Relaxed point defects in Sc2GeTe4 (C2/m)

Each is one defect in a periodic cell, named by the atoms that it adds and removes. Nearby atoms may have rearranged, and its site needn't be the most stable one. Unless it was free, the lattice is the bulk crystal's, which may come from another functional.

Sc in place of one Te atom (Ge8Sc17Te31, charge +4, atomic moments summing to 0.5 μB), loosely relaxed in r2SCAN+rVV10:
56
Lattice="1.2335 8.2761 -7.031 1.2335 -8.2761 -7.031 -14.0759 0 -0.0343" pbc="T T T"
Ge -10.923 -0.021 -13.335
Te -6.513 0.048 -13.215
Sc -1.433 0.036 -12.314
Te -3.234 -2.044 -11.476
Te -3.242 2.087 -11.479
Sc 1.668 -2.188 -10.557
Te -0.088 -4.165 -9.687
Te -7.239 -1.968 -9.74
Te -0.005 0.021 -9.712
Te -7.207 2.074 -9.727
Te -0.074 4.18 -9.735
Sc -8.983 -4.092 -8.869
Sc -1.955 -2.039 -8.86
Sc -1.929 2.161 -8.889
Sc -8.984 4.155 -8.844
Sc -8.92 0.071 -8.661
Te -3.861 -4.12 -7.981
Te -10.969 -1.991 -8.026
Te -3.846 0.042 -7.965
Te -3.861 4.189 -7.953
Te -10.983 -6.228 -7.868
Te -10.931 2.083 -7.934
Te -10.99 6.312 -7.923
Ge 1.181 4.094 -7.218
Ge -5.749 -6.158 -7.089
Ge -5.674 -2.006 -7.135
Ge -5.696 2.084 -7.077
Ge -5.799 6.237 -7.027
Ge 1.184 0.051 -6.868
Ge 1.141 -4.211 -6.844
Te -7.705 -4.035 -6.25
Te -0.667 -6.245 -6.22
Te -0.701 -2.049 -6.233
Te -0.694 2.117 -6.242
Te -7.719 4.143 -6.209
Te -0.621 6.271 -6.192
Te -7.699 0.037 -6.13
Sc -9.51 -6.014 -5.371
Sc -9.533 6.166 -5.394
Sc -2.623 -4.154 -5.331
Sc -9.67 2.064 -5.261
Sc -2.667 4.161 -5.308
Sc -9.659 -2.03 -5.221
Sc -2.649 0.013 -5.237
Te -4.483 -2.088 -4.472
Te -11.56 4.272 -4.477
Te -11.506 -4.158 -4.448
Te -11.528 0.03 -4.435
Te -4.478 2.112 -4.447
Te -8.407 -2.039 -2.659
Te -1.31 0.009 -2.698
Te -8.407 2.133 -2.672
Sc -3.142 -2 -1.934
Sc -10.214 0.048 -1.804
Sc -3.162 1.955 -1.839
Te -5.125 0.01 -0.898

Sc in place of one Te atom (Ge8Sc17Te31, charge -2, atomic moments summing to 0.6 μB), loosely relaxed in r2SCAN+rVV10:
56
Lattice="1.2335 8.2761 -7.031 1.2335 -8.2761 -7.031 -14.0759 0 -0.0343" pbc="T T T"
Ge -6.568 0.078 -13.261
Sc -1.412 0.045 -12.331
Te -3.269 -2.061 -11.529
Te -10.238 0.027 -11.545
Te -3.264 2.127 -11.52
Sc -5.254 0.044 -10.867
Te -7.076 -2.036 -9.756
Te -7.082 2.106 -9.756
Te -0.143 -4.115 -9.721
Te -0.123 0.019 -9.722
Te -0.11 4.186 -9.733
Sc -8.927 -4.146 -8.955
Sc -8.978 4.178 -8.952
Sc -1.966 -2.055 -8.856
Sc -8.96 0.037 -8.922
Sc -1.954 2.115 -8.903
Te -10.906 -6.184 -8.001
Te -10.91 -2.034 -8.018
Te -3.922 0.031 -8.005
Te -10.897 2.097 -7.994
Te -10.903 6.233 -8.013
Te -3.864 -4.106 -7.935
Te -3.846 4.159 -7.934
Ge -12.796 -4.123 -7.124
Ge -12.766 0.026 -7.088
Ge -12.797 4.203 -7.119
Ge -5.816 -2.236 -6.976
Ge -5.767 2.236 -7.002
Ge -6.15 6.692 -7.048
Te -7.754 -4.085 -6.3
Te -7.726 0.04 -6.301
Te -0.673 2.084 -6.256
Te -7.736 4.153 -6.321
Te -0.669 -6.174 -6.241
Te -0.667 -2.026 -6.246
Te -0.659 6.225 -6.226
Sc -9.54 -6.305 -5.431
Sc -9.645 -2.027 -5.369
Sc -9.561 6.319 -5.425
Sc -2.628 -4.106 -5.316
Sc -2.597 0.029 -5.302
Sc -9.658 2.094 -5.285
Sc -2.597 4.137 -5.332
Te -11.42 -4.176 -4.545
Te -4.449 -2.029 -4.483
Te -11.502 0.021 -4.474
Te -4.452 2.086 -4.493
Te -11.455 4.233 -4.511
Te -8.357 -2.051 -2.728
Te -1.374 0.044 -2.685
Te -8.338 2.122 -2.735
Sc -3.211 -2.022 -1.798
Sc -10.074 0.067 -1.777
Sc -3.235 2.09 -1.805
Te -5.077 0.028 -0.899
Ge -14.055 0.036 -0.068

Sc in place of one Te atom (Ge8Sc17Te31, charge -4, atomic moments summing to 0.6 μB), loosely relaxed in r2SCAN+rVV10:
56
Lattice="1.2335 8.2761 -7.031 1.2335 -8.2761 -7.031 -14.0759 0 -0.0343" pbc="T T T"
Ge -6.592 0.128 -13.244
Sc -1.431 0.039 -12.319
Te -3.264 -2.08 -11.525
Te -10.249 0.029 -11.539
Te -3.273 2.129 -11.524
Sc -5.246 0.038 -10.861
Te -7.06 -2.056 -9.768
Te -7.051 2.102 -9.755
Te -0.116 -4.136 -9.716
Te -0.127 0.02 -9.726
Te -0.119 4.181 -9.727
Sc -8.928 -4.127 -8.956
Sc -8.931 0.028 -8.954
Sc -8.948 4.134 -8.986
Sc -1.983 -2.052 -8.875
Sc -1.974 2.113 -8.897
Te -10.901 -6.182 -8.003
Te -10.901 -2.04 -8.017
Te -3.933 0.029 -8.002
Te -10.891 2.089 -7.993
Te -10.891 6.234 -8.017
Te -3.861 -4.113 -7.933
Te -3.839 4.152 -7.927
Ge -12.798 -4.128 -7.149
Ge -12.771 0.023 -7.06
Ge -12.789 4.195 -7.129
Ge -5.823 -2.25 -6.972
Ge -5.783 2.276 -6.973
Ge -6.222 6.766 -7.016
Te -7.762 -4.093 -6.303
Te -7.724 0.034 -6.311
Te -0.674 2.082 -6.261
Te -7.75 4.154 -6.323
Te -0.669 -6.174 -6.243
Te -0.662 -2.033 -6.242
Te -0.655 6.224 -6.232
Sc -9.552 -6.293 -5.398
Sc -9.649 -2.027 -5.354
Sc -9.543 6.346 -5.433
Sc -2.624 -4.131 -5.317
Sc -2.601 0.025 -5.333
Sc -9.648 2.095 -5.292
Sc -2.613 4.178 -5.29
Te -11.448 -4.153 -4.547
Te -4.446 -2.034 -4.489
Te -11.498 0.031 -4.471
Te -4.449 2.079 -4.483
Te -11.443 4.237 -4.523
Te -8.352 -2.068 -2.757
Te -1.366 0.028 -2.692
Te -8.339 2.124 -2.74
Sc -3.227 -2.021 -1.789
Sc -3.228 2.079 -1.812
Sc -10.048 0.062 -1.73
Te -5.07 0.025 -0.9
Ge -14.039 0.028 -0.108

Ge in place of one Te atom (Ge9Sc16Te31, charge -2), relaxed in r2SCAN+rVV10:
56
Lattice="1.2335 8.2761 -7.031 1.2335 -8.2761 -7.031 -14.0759 0 -0.0343" pbc="T T T"
Ge -11.574 0.002 -14.09
Ge -6.623 0.001 -13.285
Sc -8.327 -1.962 -12.384
Sc -8.326 1.962 -12.386
Sc -1.409 0 -12.249
Te -10.244 -0.002 -11.484
Te -3.214 -2.074 -11.443
Te -3.213 2.072 -11.443
Te -0.112 -4.146 -9.66
Te -7.125 -2.052 -9.684
Te -0.096 0.005 -9.657
Te -7.124 2.06 -9.685
Te -0.111 4.152 -9.661
Sc -8.957 -4.122 -8.89
Sc -8.957 0.002 -8.852
Sc -8.957 4.124 -8.886
Sc -1.947 -2.076 -8.826
Sc -1.947 2.08 -8.825
Te -10.918 -6.207 -7.949
Te -3.854 -4.118 -7.884
Te -10.917 -2.066 -7.927
Te -3.866 0.001 -7.87
Te -10.918 2.067 -7.927
Te -3.853 4.12 -7.883
Te -10.915 6.208 -7.948
Ge -12.823 -4.161 -7.069
Ge -5.776 -2.129 -7.084
Ge -5.777 2.133 -7.086
Ge -12.824 4.164 -7.072
Ge -12.832 0.001 -7.044
Ge -6.173 -6.539 -6.91
Ge -6.173 6.543 -6.919
Te -0.673 -6.204 -6.189
Te -7.725 -4.12 -6.235
Te -0.659 -2.065 -6.175
Te -7.728 0.001 -6.22
Te -0.659 2.069 -6.176
Te -7.726 4.122 -6.232
Te -0.673 6.206 -6.189
Sc -2.636 -4.135 -5.256
Sc -9.686 -2.063 -5.267
Sc -9.686 2.064 -5.265
Sc -2.636 4.137 -5.255
Sc -2.617 0.001 -5.238
Te -11.445 -4.204 -4.479
Te -11.448 4.199 -4.478
Te -4.456 -2.066 -4.429
Te -11.515 -0.002 -4.44
Te -4.456 2.064 -4.429
Te -8.358 -2.088 -2.672
Te -8.356 2.096 -2.672
Te -1.386 0.004 -2.601
Sc -3.213 -2.084 -1.781
Sc -10.133 0.003 -1.788
Sc -3.213 2.088 -1.782
Te -5.111 0.001 -0.822

Ge in place of one Te atom (Ge9Sc16Te31, charge -1, atomic moments summing to 0.6 μB), relaxed in r2SCAN+rVV10:
56
Lattice="1.2335 8.2761 -7.031 1.2335 -8.2761 -7.031 -14.0759 0 -0.0343" pbc="T T T"
Ge -11.607 0.003 -14.092
Ge -6.61 0 -13.27
Sc -8.373 -2.023 -12.326
Sc -1.411 -0.001 -12.259
Sc -8.372 2.023 -12.325
Te -10.257 -0.002 -11.48
Te -3.226 -2.062 -11.442
Te -3.221 2.063 -11.443
Te -0.107 -4.148 -9.67
Te -7.111 -2.048 -9.699
Te -0.097 0.004 -9.657
Te -7.11 2.057 -9.697
Te -0.105 4.154 -9.67
Sc -8.963 -4.115 -8.879
Sc -8.961 0.002 -8.861
Sc -8.964 4.117 -8.877
Sc -1.943 -2.083 -8.827
Sc -1.942 2.086 -8.826
Te -10.893 -6.218 -7.918
Te -3.853 -4.124 -7.891
Te -10.92 -2.065 -7.92
Te -3.857 0.001 -7.876
Te -10.92 2.065 -7.918
Te -3.852 4.127 -7.891
Te -10.896 6.217 -7.919
Ge -5.747 -2.117 -7.066
Ge 1.217 0.001 -7.059
Ge -5.746 2.119 -7.068
Ge -6.137 -6.5 -6.961
Ge 1.228 -4.147 -7.04
Ge 1.231 4.149 -7.044
Ge -6.137 6.504 -6.974
Te -0.672 -6.204 -6.186
Te -7.717 -4.117 -6.231
Te -0.66 -2.069 -6.178
Te -7.718 0.001 -6.223
Te -0.661 2.073 -6.176
Te -7.719 4.119 -6.232
Te -0.67 6.207 -6.185
Sc -2.644 -4.141 -5.262
Sc -9.669 -2.061 -5.278
Sc -9.666 2.062 -5.275
Sc -2.644 4.147 -5.261
Sc -2.618 0.003 -5.241
Te -11.47 -4.163 -4.459
Te -11.47 4.159 -4.458
Te -4.453 -2.065 -4.429
Te -11.504 -0.003 -4.445
Te -4.453 2.066 -4.429
Te -8.36 -2.07 -2.642
Te -1.372 0.004 -2.609
Te -8.358 2.075 -2.64
Sc -10.19 0.001 -1.852
Sc -3.196 -2.083 -1.781
Sc -3.198 2.087 -1.783
Te -5.104 0 -0.832

Ge in place of one Sc atom (Ge9Sc15Te32, charge -1), relaxed in r2SCAN+rVV10:
56
Lattice="1.2335 8.2761 -7.031 1.2335 -8.2761 -7.031 -14.0759 0 -0.0343" pbc="T T T"
Ge -11.561 0.002 -14.009
Te -6.499 0.002 -13.255
Sc -8.463 -2.045 -12.311
Sc -1.399 0.003 -12.293
Sc -8.461 2.045 -12.311
Te -3.246 -2.067 -11.451
Te -10.282 -0.001 -11.466
Te -3.246 2.067 -11.452
Te -0.116 -4.132 -9.661
Te -7.134 -2.079 -9.696
Te -0.125 0.004 -9.659
Te -7.131 2.089 -9.696
Te -0.116 4.14 -9.66
Sc -8.98 -4.151 -8.847
Sc -1.946 -2.072 -8.836
Ge -8.781 0.008 -8.831
Sc -1.946 2.077 -8.836
Sc -8.983 4.153 -8.847
Te -10.925 -6.216 -7.935
Te -3.899 -4.139 -7.886
Te -10.918 -2.1 -7.904
Te -3.896 0.002 -7.89
Te -10.919 2.102 -7.9
Te -3.896 4.143 -7.889
Te -10.924 6.219 -7.937
Ge -12.776 -4.064 -7.076
Ge -5.838 -2.052 -7.057
Ge -12.784 0.001 -7.111
Ge -5.84 2.047 -7.054
Ge -12.778 4.072 -7.069
Ge -5.806 6.205 -7.052
Ge -5.807 -6.206 -7.049
Te -0.714 -6.214 -6.19
Te -7.73 -4.141 -6.21
Te -0.691 -2.07 -6.202
Te -7.713 0.003 -6.157
Te -0.693 2.074 -6.203
Te -7.732 4.145 -6.211
Te -0.712 6.217 -6.19
Sc -9.69 -2.086 -5.263
Sc -9.687 2.089 -5.263
Sc -2.633 -4.153 -5.245
Sc -2.635 0.001 -5.241
Sc -2.634 4.157 -5.248
Te -11.514 -4.156 -4.44
Te -4.462 -2.074 -4.429
Te -11.507 0 -4.446
Te -4.46 2.073 -4.43
Te -11.512 4.153 -4.438
Te -8.37 -2.069 -2.654
Te -8.366 2.076 -2.653
Te -1.363 0.004 -2.638
Sc -3.174 -2.064 -1.806
Sc -10.203 0.003 -1.836
Sc -3.174 2.068 -1.806
Te -5.138 0.002 -0.867

Sc in place of one Ge atom (Ge15Sc33Te64, charge +1), relaxed in r2SCAN+rVV10:
112
Lattice="2.4671 8.2761 -14.062 -2.4671 8.2761 14.062 15.3095 0 -6.9967" pbc="T T T"
Sc 13.892 8.276 -19.257
Te 15.22 8.275 -16.662
Sc 13.389 6.208 -15.823
Te 11.424 8.275 -14.9
Ge 9.508 6.208 -14.045
Ge 9.507 10.344 -14.045
Te 14.624 6.21 -13.168
Te 7.564 8.277 -13.2
Te 14.623 10.346 -13.169
Sc 12.663 4.146 -12.243
Sc 12.656 8.277 -12.242
Sc 12.663 12.408 -12.243
Te 10.824 6.208 -11.403
Te 3.749 8.276 -11.434
Te 10.824 10.349 -11.403
Te 6.929 6.214 -9.665
Te 6.929 10.335 -9.665
Te 13.988 4.14 -9.638
Te 13.983 8.274 -9.639
Te 13.988 12.411 -9.638
Sc 12.16 2.076 -8.795
Sc 12.15 6.207 -8.809
Sc 5.1 8.276 -8.815
Sc 12.15 10.344 -8.809
Sc 12.161 14.476 -8.794
Te 10.208 4.127 -7.862
Te 3.155 6.204 -7.883
Te 10.196 8.275 -7.869
Te 3.155 10.345 -7.884
Te 10.209 12.423 -7.861
Ge 1.234 4.138 -7.031
Ge 8.271 6.208 -7.013
Ge 1.236 8.276 -7.02
Ge 8.271 10.344 -7.013
Te 6.354 4.138 -6.162
Te 6.351 8.278 -6.171
Te 6.354 12.418 -6.162
Te 13.427 2.062 -6.131
Te 13.384 6.21 -6.14
Te 13.385 10.344 -6.14
Te 13.427 14.493 -6.13
Sc 4.388 2.068 -5.236
Sc 11.431 4.13 -5.2
Sc 4.394 6.206 -5.229
Sc 11.415 8.276 -5.208
Sc 4.394 10.347 -5.23
Sc 11.432 12.424 -5.199
Te 9.6 2.069 -4.37
Te 2.56 4.141 -4.391
Te 9.597 6.199 -4.379
Te 2.571 8.278 -4.385
Te 9.597 10.356 -4.379
Te 2.561 12.414 -4.391
Te 9.6 14.486 -4.369
Te 5.711 2.066 -2.628
Te 12.749 4.138 -2.606
Te 5.713 6.196 -2.618
Te 12.74 8.274 -2.612
Te 5.713 10.352 -2.619
Te 12.75 12.411 -2.606
Te 5.71 14.482 -2.627
Sc 10.922 2.067 -1.762
Sc 3.878 4.128 -1.797
Sc 10.916 6.205 -1.767
Sc 3.895 8.275 -1.789
Sc 10.917 10.346 -1.768
Sc 3.879 12.422 -1.797
Te 1.883 2.059 -0.867
Te 1.926 6.208 -0.857
Te 1.925 10.342 -0.857
Te 1.883 14.49 -0.866
Te 8.956 4.135 -0.836
Te 8.959 8.274 -0.826
Te 8.956 12.414 -0.835
Sc 0 0 0
Ge 0.001 4.226 0
Ge 7.039 6.208 0.016
Ge 0 8.275 0
Ge 14.075 8.276 0.023
Ge 7.039 10.344 0.016
Ge 0 12.325 -0.001
Te 5.101 4.129 0.865
Te 12.155 6.208 0.887
Te 5.114 8.278 0.872
Te 12.155 10.349 0.887
Te 5.102 12.425 0.865
Sc 3.15 2.076 1.797
Sc 3.16 6.208 1.812
Sc 10.21 8.277 1.818
Sc 3.16 10.345 1.812
Sc 3.15 14.476 1.798
Te 1.323 4.142 2.641
Te 1.327 8.278 2.642
Te 1.322 12.413 2.641
Te 8.382 6.218 2.668
Te 8.381 10.339 2.668
Te 4.486 6.203 4.406
Te 11.561 8.276 4.436
Te 4.486 10.344 4.406
Sc 2.647 4.144 5.246
Sc 2.654 8.275 5.245
Sc 2.647 12.407 5.246
Te 0.687 6.207 6.172
Te 7.745 8.275 6.203
Te 0.686 10.342 6.171
Ge -1.234 4.138 7.031
Ge 5.803 6.208 7.048
Ge 5.802 10.344 7.048
Te 3.886 8.278 7.903
Sc 1.921 6.209 8.827
Te 0.09 8.278 9.665
Sc 1.418 8.276 12.26

One Ge vacancy (Ge15Sc32Te64, charge -2), relaxed in r2SCAN+rVV10:
111
Lattice="2.4671 8.2761 -14.062 -2.4671 8.2761 14.062 15.3095 0 -6.9967" pbc="T T T"
Sc 13.939 8.275 -19.302
Te 15.212 8.275 -16.665
Te 11.424 8.275 -14.895
Te 14.621 6.207 -13.182
Te 7.588 8.277 -13.182
Te 14.622 10.348 -13.18
Sc 5.584 6.237 -12.269
Sc 5.582 10.313 -12.27
Sc 12.667 8.277 -12.244
Te 10.843 6.208 -11.402
Te 3.793 8.275 -11.409
Te 10.843 10.346 -11.401
Te 6.951 6.198 -9.66
Te 6.95 10.353 -9.661
Te 13.982 4.138 -9.642
Te 13.979 8.276 -9.637
Te 13.983 12.413 -9.642
Sc 5.111 8.276 -8.864
Sc 5.117 4.149 -8.817
Sc 12.156 6.202 -8.788
Sc 12.156 10.35 -8.787
Sc 5.116 12.402 -8.817
Te 10.186 4.135 -7.885
Te 3.159 6.203 -7.87
Te 10.187 8.275 -7.877
Te 3.159 10.346 -7.87
Te 10.186 12.415 -7.886
Ge 8.289 2.073 -7.011
Ge 15.307 3.998 -6.996
Ge 1.233 4.138 -7.031
Ge 8.28 6.201 -7.024
Ge 1.242 8.276 -7.038
Ge 8.28 10.351 -7.024
Ge 8.289 14.478 -7.012
Te 6.355 4.14 -6.162
Te 6.35 8.277 -6.171
Te 6.354 12.415 -6.163
Te 13.373 2.068 -6.141
Te 13.387 6.21 -6.148
Te 13.387 10.344 -6.148
Te 13.372 14.482 -6.139
Sc 4.395 2.071 -5.222
Sc 11.465 4.112 -5.246
Sc 4.408 6.213 -5.214
Sc 11.436 8.277 -5.226
Sc 4.409 10.338 -5.214
Sc 11.464 12.439 -5.246
Sc 4.394 14.481 -5.222
Te 9.613 2.058 -4.381
Te 2.57 4.141 -4.393
Te 9.608 6.202 -4.381
Te 2.568 8.277 -4.386
Te 9.607 10.35 -4.381
Te 2.569 12.412 -4.393
Te 9.612 14.494 -4.381
Te 5.697 2.058 -2.615
Te 12.739 4.14 -2.603
Te 5.701 6.202 -2.615
Te 12.74 8.275 -2.611
Te 5.7 10.35 -2.615
Te 12.737 12.411 -2.603
Te 5.695 14.494 -2.615
Sc 3.836 0.001 -1.756
Sc 10.914 2.071 -1.774
Sc 3.844 4.113 -1.751
Sc 10.9 6.215 -1.783
Sc 3.871 8.275 -1.77
Sc 10.9 10.338 -1.783
Sc 3.843 12.439 -1.75
Sc 10.912 14.481 -1.775
Te 1.936 2.07 -0.858
Te 1.935 14.483 -0.856
Te 8.954 4.137 -0.834
Te 1.921 6.207 -0.849
Te 8.959 8.275 -0.825
Te 1.921 10.342 -0.849
Te 8.953 12.412 -0.835
Ge 7.02 2.074 0.015
Ge 7.029 6.202 0.027
Ge 0 8.276 0
Ge 14.067 8.276 0.042
Ge 7.028 10.351 0.027
Ge -0.001 12.554 0
Ge 7.019 14.479 0.014
Te 5.123 4.137 0.889
Te 12.149 6.205 0.874
Te 5.121 8.276 0.88
Te 12.149 10.349 0.873
Te 5.122 12.417 0.889
Sc 10.192 4.149 1.82
Sc 3.152 6.202 1.79
Sc 3.152 10.349 1.79
Sc 10.192 12.403 1.82
Sc 10.198 8.276 1.867
Te 1.325 4.139 2.644
Te 1.329 8.276 2.641
Te 1.326 12.413 2.645
Te 8.358 6.2 2.664
Te 8.358 10.354 2.663
Te 4.466 6.205 4.405
Te 11.516 8.277 4.412
Te 4.464 10.343 4.405
Sc 2.641 8.275 5.248
Sc 9.727 6.239 5.273
Sc 9.724 10.315 5.272
Te 0.686 6.204 6.183
Te 7.72 8.275 6.186
Te 0.687 10.345 6.184
Ge -1.234 4.137 7.031
Te 3.884 8.277 7.898
Te 0.097 8.277 9.668
